Relaxed structures: NbTaV

Shear strain was applied to NbTaV between [100] and [001]. The strain is the decrease of the right angle between them, in hundredths of a radian. Indices refer to the conventional cell of the ordered crystal (Imma). On the cubic axes of the simpler crystal in which Ta and V aren't told apart, [001] is of the type <100> and [100] is of the type <110>. Only the atoms relaxed in the strained cells.

NbTaV (Imma), relaxed in r2SCAN-L (VASP):
{"group": "Imma", "cell": {"a": 5.114, "b": 5.448, "c": 7.363}, "sites": [["Nb", "4e", 0, 0.25, 0.3764], ["Ta", "4a", 0, 0, 0], ["V", "4d", 0.25, 0.25, 0.75]]}

NbTaV (Imma), +1.5% shear strain between [100] and [001], relaxed in r2SCAN (our DFT code):
{"group": "C2/m", "cell": {"a": 8.881, "b": 5.425, "c": 5.108, "beta": 124.25}, "sites": [["Nb", "4i", 0.1264, 0, 0.3766], ["Ta", "4e", 0.25, 0.25, 0], ["V", "2b", 0, 0.5, 0], ["V", "2d", 0, 0.5, 0.5]]}

NbTaV (Imma), +1.5% shear strain between [100] and [001], relaxed in PBEsol (our DFT code):
{"group": "C2/m", "cell": {"a": 8.819, "b": 5.387, "c": 5.062, "beta": 124.16}, "sites": [["Nb", "4i", 0.1264, 0, 0.3767], ["Ta", "4e", 0.25, 0.25, 0], ["V", "2b", 0, 0.5, 0], ["V", "2d", 0, 0.5, 0.5]]}

NbTaV (Imma), +1.5% shear strain between [100] and [001], relaxed in HSE06 (our DFT code):
{"group": "C2/m", "cell": {"a": 8.831, "b": 5.447, "c": 5.065, "beta": 124.13}, "sites": [["Nb", "4i", 0.1264, 0, 0.3766], ["Ta", "4e", 0.25, 0.25, 0], ["V", "2b", 0, 0.5, 0], ["V", "2d", 0, 0.5, 0.5]]}

NbTaV (Imma), +3% shear strain between [100] and [001], relaxed in r2SCAN (our DFT code):
{"group": "C2/m", "cell": {"a": 8.818, "b": 5.425, "c": 5.109, "beta": 123.67}, "sites": [["Nb", "4i", 0.1264, 0, 0.3769], ["Ta", "4e", 0.25, 0.25, 0], ["V", "2b", 0, 0.5, 0], ["V", "2d", 0, 0.5, 0.5]]}

NbTaV (Imma), +3% shear strain between [100] and [001], relaxed in PBEsol (our DFT code):
{"group": "C2/m", "cell": {"a": 8.756, "b": 5.387, "c": 5.062, "beta": 123.58}, "sites": [["Nb", "4i", 0.1264, 0, 0.377], ["Ta", "4e", 0.25, 0.25, 0], ["V", "2b", 0, 0.5, 0], ["V", "2d", 0, 0.5, 0.5]]}

NbTaV (Imma), +3% shear strain between [100] and [001], relaxed in HSE06 (our DFT code):
{"group": "C2/m", "cell": {"a": 8.768, "b": 5.447, "c": 5.065, "beta": 123.55}, "sites": [["Nb", "4i", 0.1265, 0, 0.3769], ["Ta", "4e", 0.25, 0.25, 0], ["V", "2b", 0, 0.5, 0], ["V", "2d", 0, 0.5, 0.5]]}

NbTaV (Imma), +4.5% shear strain between [100] and [001], relaxed in r2SCAN (our DFT code):
{"group": "C2/m", "cell": {"a": 8.755, "b": 5.425, "c": 5.109, "beta": 123.08}, "sites": [["Nb", "4i", 0.1265, 0, 0.3773], ["Ta", "4e", 0.25, 0.25, 0], ["V", "2b", 0, 0.5, 0], ["V", "2d", 0, 0.5, 0.5]]}

NbTaV (Imma), +4.5% shear strain between [100] and [001], relaxed in PBEsol (our DFT code):
{"group": "C2/m", "cell": {"a": 8.694, "b": 5.387, "c": 5.063, "beta": 123.0}, "sites": [["Nb", "4i", 0.1264, 0, 0.3774], ["Ta", "4e", 0.25, 0.25, 0], ["V", "2b", 0, 0.5, 0], ["V", "2d", 0, 0.5, 0.5]]}

NbTaV (Imma), +4.5% shear strain between [100] and [001], relaxed in r2SCAN-L (VASP):
{"group": "C2/m", "cell": {"a": 8.776, "b": 5.448, "c": 5.116, "beta": 123.04}, "sites": [["Nb", "4i", 0.1265, 0, 0.3775], ["Ta", "4e", 0.25, 0.25, 0], ["V", "2b", 0, 0.5, 0], ["V", "2d", 0, 0.5, 0.5]]}

NbTaV (Imma), +4.5% shear strain between [100] and [001], relaxed in HSE06 (our DFT code):
{"group": "C2/m", "cell": {"a": 8.706, "b": 5.447, "c": 5.066, "beta": 122.96}, "sites": [["Nb", "4i", 0.1265, 0, 0.3773], ["Ta", "4e", 0.25, 0.25, 0], ["V", "2b", 0, 0.5, 0], ["V", "2d", 0, 0.5, 0.5]]}
